Relaxed crystal structures

SiPCl (P3m1), relaxed in r2SCAN+rVV10:
{"group": "P3m1", "cell": {"a": 3.535, "c": 6.247}, "sites": [["Si", "1a", 0, 0, 0.164], ["Cl", "1a", 0, 0, 0.4913], ["P", "1b", "1/3", "2/3", 0.0091]]}

PNCl2 (Cmc21), relaxed in r2SCAN+rVV10:
{"group": "Cmc2_1", "cell": {"a": 11.357, "b": 6.543, "c": 4.879}, "sites": [["P", "4a", 0, 0.1164, 0.5], ["N", "4a", 0, 0.082, 0.1807], ["Cl", "8b", 0.1382, 0.2963, 0.5907]]}

SiPCl (Pmn21), relaxed in r2SCAN+rVV10:
{"group": "Pmn2_1", "cell": {"a": 3.552, "b": 7.339, "c": 5.216}, "sites": [["Si", "2a", 0, 0.1152, 0], ["P", "2a", 0, 0.8595, 0.7636], ["Cl", "2a", 0, 0.3555, 0.7964]]}

Si3AsP2Cl3 (P31m), relaxed in r2SCAN+rVV10:
{"group": "P31m", "cell": {"a": 6.197, "c": 6.281}, "sites": [["As", "1a", 0, 0, 0], ["P", "2b", "1/3", "2/3", 0.0217], ["Si", "3c", 0.3394, 0, 0.1731], ["Cl", "3c", 0.3339, 0, 0.4989]]}

Si3As2PCl3 (P31m), relaxed in r2SCAN+rVV10:
{"group": "P31m", "cell": {"a": 6.275, "c": 6.306}, "sites": [["P", "1a", 0, 0, 0.021], ["As", "2b", "1/3", "2/3", -0.0006], ["Si", "3c", 0.3272, 0, 0.1691], ["Cl", "3c", 0.3328, 0, 0.4941]]}

SiPCl (P-3m1), relaxed in r2SCAN+rVV10:
{"group": "P-3m1", "cell": {"a": 3.537, "c": 12.313}, "sites": [["P", "2d", "1/3", "2/3", 0.1371], ["Si", "2d", "2/3", "1/3", 0.2156], ["Cl", "2d", "2/3", "1/3", 0.3817]]}

Si3AsP2Cl3 (P31m), relaxed in r2SCAN:
{"group": "P31m", "cell": {"a": 6.223, "c": 6.553}, "sites": [["As", "1a", 0, 0, 0], ["P", "2b", "1/3", "2/3", 0.0217], ["Si", "3c", 0.3394, 0, 0.1657], ["Cl", "3c", 0.3332, 0, 0.478]]}
